Relaxed surfaces of AlFe4Ta3Sb2 (P3m1)

Miller indices refer to the conventional cell with roughly a = 4.2 Å, c = 10.2 Å. A slab's termination, or an adsorbate's site, needn't be the most stable one. Unless it was free, the lattice is the bulk crystal's, which may come from another functional.

A (0001) slab (2 Al, 8 Fe, 4 Sb and 6 Ta atoms), relaxed in r2SCAN with the first 11 atoms held:
20
Lattice="4.1566 0 0 -2.0783 3.5998 0 0 0 33.8115" pbc="T T F"
Fe 0 0 11.642
Sb 2.078 1.2 12.619
Ta 0 0 14.302
Fe 2.078 1.2 15.13
Sb 0 2.4 16.054
Ta 2.078 1.2 17.758
Fe 0 2.4 18.658
Al 0 0 19.357
Fe 2.078 1.2 20.244
Ta 0 2.4 21.125
Fe 0 0 21.95
Ta 2.078 1.2 7.552
Fe 0 2.4 8.384
Al 0 0 9.005
Fe 2.078 1.2 9.88
Ta 0 2.4 10.816
Sb 2.078 1.2 22.925
Ta 0 0 24.629
Fe 2.078 1.2 25.427
Sb 0 2.4 26.283

A (11-20) slab (5 Al, 20 Fe, 10 Sb and 15 Ta atoms), relaxed in r2SCAN:
50
Lattice="7.1995 0 0 0 10.3077 0 0 0 23.2133" pbc="T T F"
Sb 4.793 3.418 7.216
Sb 2.315 6.873 7.235
Al 7.192 10.288 7.447
Ta 2.374 1.663 7.5
Ta 0.008 5.151 7.545
Fe 4.854 0.803 7.554
Fe 7.177 2.505 7.595
Fe 4.832 5.992 7.552
Ta 4.73 8.682 7.617
Fe 2.412 9.539 7.59
Ta 3.655 5.185 9.431
Fe 1.215 0.805 9.522
Ta 6.002 1.737 9.537
Fe 3.577 2.501 9.502
Sb 1.238 3.495 9.541
Fe 1.172 5.979 9.498
Sb 6.025 6.933 9.545
Ta 1.237 8.612 9.495
Fe 5.983 9.524 9.535
Al 3.599 10.274 9.57
Fe 4.812 0.805 11.607
Ta 2.401 1.692 11.607
Fe 0.005 2.522 11.607
Sb 4.766 3.511 11.607
Ta 7.196 5.161 11.607
Fe 4.82 6.011 11.607
Sb 2.41 6.886 11.607
Ta 4.787 8.624 11.607
Fe 2.404 9.518 11.607
Al 0.009 10.224 11.607
Al 3.599 10.274 13.643
Fe 1.215 0.805 13.692
Ta 6.002 1.737 13.677
Fe 3.577 2.501 13.712
Sb 1.238 3.495 13.672
Fe 1.172 5.979 13.715
Sb 6.025 6.933 13.668
Ta 1.237 8.612 13.719
Fe 5.983 9.524 13.678
Ta 3.655 5.185 13.783
Fe 7.177 2.505 15.619
Ta 4.73 8.682 15.596
Fe 2.412 9.539 15.623
Fe 4.854 0.803 15.659
Ta 2.374 1.663 15.713
Ta 0.008 5.151 15.669
Fe 4.832 5.992 15.661
Al 7.192 10.288 15.766
Sb 4.793 3.418 15.998
Sb 2.315 6.873 15.978

A (10-14) slab (5 Al, 20 Fe, 10 Sb and 15 Ta atoms), relaxed in r2SCAN with the first 10 atoms held:
50
Lattice="4.1566 0 0 0 17.7082 0 0 0 23.411" pbc="T T F"
Al 0 11.807 11.641
Sb 0 0.08 11.75
Ta 0 3.011 11.721
Fe 2.078 4.468 11.696
Sb 0 5.982 11.748
Ta 0 8.925 11.737
Fe 2.078 13.299 11.663
Ta 0 14.788 11.682
Fe 2.078 16.243 11.653
Fe 2.078 10.424 11.77
Al 0 0.014 7.359
Sb 0 5.976 7.354
Sb 0 11.883 7.439
Ta 0 2.907 7.539
Fe 2.078 1.393 7.58
Fe 2.078 4.361 7.6
Ta 0 8.875 7.636
Ta 0 14.86 7.628
Fe 2.078 10.286 7.654
Fe 2.078 16.345 7.678
Fe 0 1.506 9.543
Ta 2.078 5.924 9.538
Ta 2.078 0.013 9.59
Fe 0 7.422 9.574
Ta 2.078 11.826 9.598
Al 2.078 14.733 9.561
Fe 0 16.221 9.558
Sb 2.078 3.013 9.677
Sb 2.078 8.883 9.699
Fe 0 13.385 9.662
Al 2.078 8.887 13.74
Fe 0 1.604 13.847
Sb 2.078 3.049 13.807
Ta 2.078 6.002 13.794
Fe 0 7.52 13.846
Fe 0 10.358 13.797
Ta 2.078 11.843 13.839
Fe 0 13.328 13.755
Sb 2.078 14.837 13.806
Ta 2.078 0.061 13.9
Fe 2.078 10.326 15.719
Ta 0 3.104 15.82
Fe 2.078 4.606 15.802
Fe 2.078 7.354 15.758
Ta 0 14.812 15.778
Fe 2.078 16.267 15.775
Al 0 5.974 15.909
Ta 0 8.882 15.862
Sb 0 0.17 16.108
Sb 0 11.944 16.144

A (10-13) slab (5 Al, 20 Fe, 10 Sb and 15 Ta atoms), relaxed in r2SCAN with the first 18 atoms held:
50
Lattice="4.1566 0 0 2.0783 14.9289 0 0 0 27.1401" pbc="T T F"
Sb 4.157 0.673 11.689
Fe 4.157 14.059 11.811
Ta 2.078 12.622 12.043
Fe 4.157 11.146 12.234
Al 2.078 9.665 12.421
Fe 4.157 8.314 12.743
Ta 2.078 6.825 12.921
Sb 2.078 3.913 13.345
Fe 4.157 2.407 13.505
Ta 2.078 0.967 13.735
Sb 4.157 12.998 14.175
Fe 2.078 11.455 14.296
Ta 4.157 10.018 14.528
Fe 2.078 8.542 14.719
Al 4.157 7.061 14.906
Fe 2.078 5.71 15.229
Ta 4.157 4.221 15.406
Sb 4.157 1.309 15.831
Al 2.078 14.861 7.6
Fe 4.157 13.472 7.881
Ta 2.078 12.056 8.067
Sb 2.078 9.117 8.25
Fe 4.157 7.589 8.696
Ta 2.078 6.18 8.877
Sb 2.078 3.3 8.995
Fe 4.157 1.706 9.399
Ta 2.078 0.367 9.514
Fe 2.078 13.712 9.767
Al 4.157 12.285 9.99
Fe 2.078 10.923 10.253
Ta 4.157 9.381 10.397
Sb 4.157 6.489 10.914
Fe 2.078 5.042 11.007
Ta 4.157 3.547 11.169
Fe 4.157 14.773 16.025
Ta 2.078 13.291 16.293
Sb 2.078 10.375 16.623
Fe 4.157 8.862 16.791
Ta 2.078 7.427 17.064
Fe 4.157 5.929 17.227
Al 2.078 4.466 17.338
Fe 4.157 3.078 17.726
Ta 2.078 1.629 17.842
Fe 2.078 12.051 18.381
Sb 4.157 13.654 18.466
Ta 4.157 10.624 18.589
Fe 2.078 6.159 19.1
Sb 4.157 7.846 19.348
Ta 4.156 4.842 19.443
Fe 2.078 3.417 19.469
